Relaxed structures from a DFT study of one Cu atom on free-standing pristine monolayer h-BN, at 2% biaxial tension

They can include metastable forms and reference structures, such as a clean host or a free molecule. Learned potentials proposed many of the starting structures, and made any amorphous part.

A slab (B36CuN36, net moment 1 μB), relaxed in r2SCAN+rVV10:
73
Lattice="15.2964 0 0 -7.6482 13.247 0 0 0 14" pbc="T T F"
N 1.278 0.736 5.939
B 2.554 1.474 5.948
N 0.001 2.948 5.944
N 2.549 2.945 5.949
N 5.095 11.771 5.946
N 7.649 11.771 5.944
B -6.372 12.509 5.949
N 3.824 0.736 5.954
N 6.372 0.736 5.969
N 8.919 0.736 5.967
N 11.466 0.736 5.952
N 14.02 0.736 5.976
B 0.017 1.483 5.963
B 5.099 1.472 5.963
B 7.645 1.472 5.971
B 10.19 1.474 5.965
B 12.727 1.482 5.972
N 5.098 2.944 5.965
N 7.646 2.944 5.975
N 10.195 2.945 5.972
N 12.743 2.948 5.956
B -1.276 3.684 5.958
B 1.277 3.684 5.95
B 3.824 3.681 5.96
B 6.372 3.68 5.974
B 8.92 3.681 5.978
B 11.466 3.684 5.97
N -1.276 5.152 5.967
N 1.274 5.153 5.957
N 3.823 5.152 5.963
N 6.372 5.152 5.976
N 8.921 5.152 5.983
N 11.47 5.153 5.978
B -2.552 5.889 5.977
B -0.001 5.889 5.967
B 2.549 5.889 5.962
B 5.098 5.887 5.97
B 7.646 5.887 5.981
B 10.195 5.888 5.983
N -2.551 7.36 5.982
N -0.002 7.36 5.973
N 2.548 7.359 5.965
N 5.097 7.359 5.968
N 7.647 7.359 5.977
N 10.196 7.359 5.983
B -3.826 8.095 5.982
B -1.276 8.096 5.98
B 1.273 8.095 5.97
B 3.822 8.094 5.965
B 6.372 8.093 5.97
B 8.922 8.094 5.977
N -3.825 9.567 5.977
N -1.276 9.567 5.979
N 1.273 9.567 5.97
N 3.822 9.566 5.959
N 6.372 9.565 5.959
N 8.922 9.565 5.966
B -5.1 10.302 5.968
B -2.551 10.303 5.977
B -0.002 10.303 5.974
B 2.547 10.302 5.963
B 5.096 10.297 5.956
B 7.648 10.297 5.957
N -5.1 11.775 5.956
N -2.551 11.775 5.97
N -0.002 11.775 5.971
N 2.547 11.775 5.959
B -3.824 12.511 5.961
B -1.276 12.511 5.971
B 1.272 12.511 5.967
B 3.819 12.509 5.955
B 6.372 12.49 5.967
Cu 14.022 0.723 8.061

A slab (B36CuN36, net moment 1 μB), relaxed in r2SCAN+rVV10:
73
Lattice="15.2964 0 0 -7.6482 13.247 0 0 0 14" pbc="T T F"
N 3.819 0.741 5.943
N 6.366 0.741 5.944
N 8.913 0.741 5.946
N 11.461 0.741 5.944
N 14.007 0.741 5.942
B 5.095 1.478 5.945
B 7.64 1.477 5.946
B 10.186 1.477 5.946
B 12.732 1.478 5.945
N 5.091 2.95 5.945
N 7.639 2.949 5.946
N 10.187 2.949 5.946
N 12.736 2.95 5.945
N -0.012 2.953 5.941
N 2.542 2.953 5.942
B -1.289 3.689 5.945
B 1.265 3.689 5.945
B 3.819 3.689 5.945
B 6.365 3.686 5.946
B 8.913 3.685 5.946
B 11.461 3.686 5.946
N -1.286 5.158 5.944
N 1.265 5.157 5.944
N 3.815 5.158 5.945
N 6.364 5.157 5.946
N 8.913 5.157 5.946
N 11.462 5.157 5.945
B -2.56 5.893 5.946
B -0.01 5.894 5.946
B 2.54 5.894 5.946
B 5.09 5.893 5.946
B 7.639 5.892 5.947
B 10.187 5.892 5.946
N -2.559 7.364 5.945
N -0.01 7.364 5.946
N 2.54 7.364 5.947
N 5.089 7.364 5.946
N 7.638 7.364 5.946
N 10.188 7.364 5.945
B -3.834 8.099 5.946
B -1.285 8.1 5.947
B 1.265 8.101 5.948
B 3.814 8.1 5.947
B 6.364 8.099 5.946
B 8.913 8.098 5.946
N -3.833 9.571 5.944
N -1.284 9.572 5.946
N 1.265 9.572 5.947
N 3.814 9.572 5.947
N 6.363 9.571 5.945
N 8.913 9.571 5.945
B -5.107 10.303 5.945
B -2.559 10.307 5.946
B -0.01 10.308 5.947
B 2.539 10.308 5.948
B 5.088 10.307 5.946
B 7.637 10.303 5.945
N -5.106 11.776 5.943
N -2.559 11.78 5.944
N -0.01 11.78 5.946
N 2.539 11.78 5.946
N 5.088 11.78 5.944
N 7.636 11.776 5.942
B -3.831 12.514 5.946
B -1.283 12.516 5.946
B 1.265 12.516 5.947
B 3.813 12.516 5.946
B 6.36 12.514 5.946
N 1.265 0.741 5.977
B -0.028 1.488 5.966
B 2.558 1.487 5.966
B -6.383 12.495 5.966
Cu 1.245 0.756 8.059
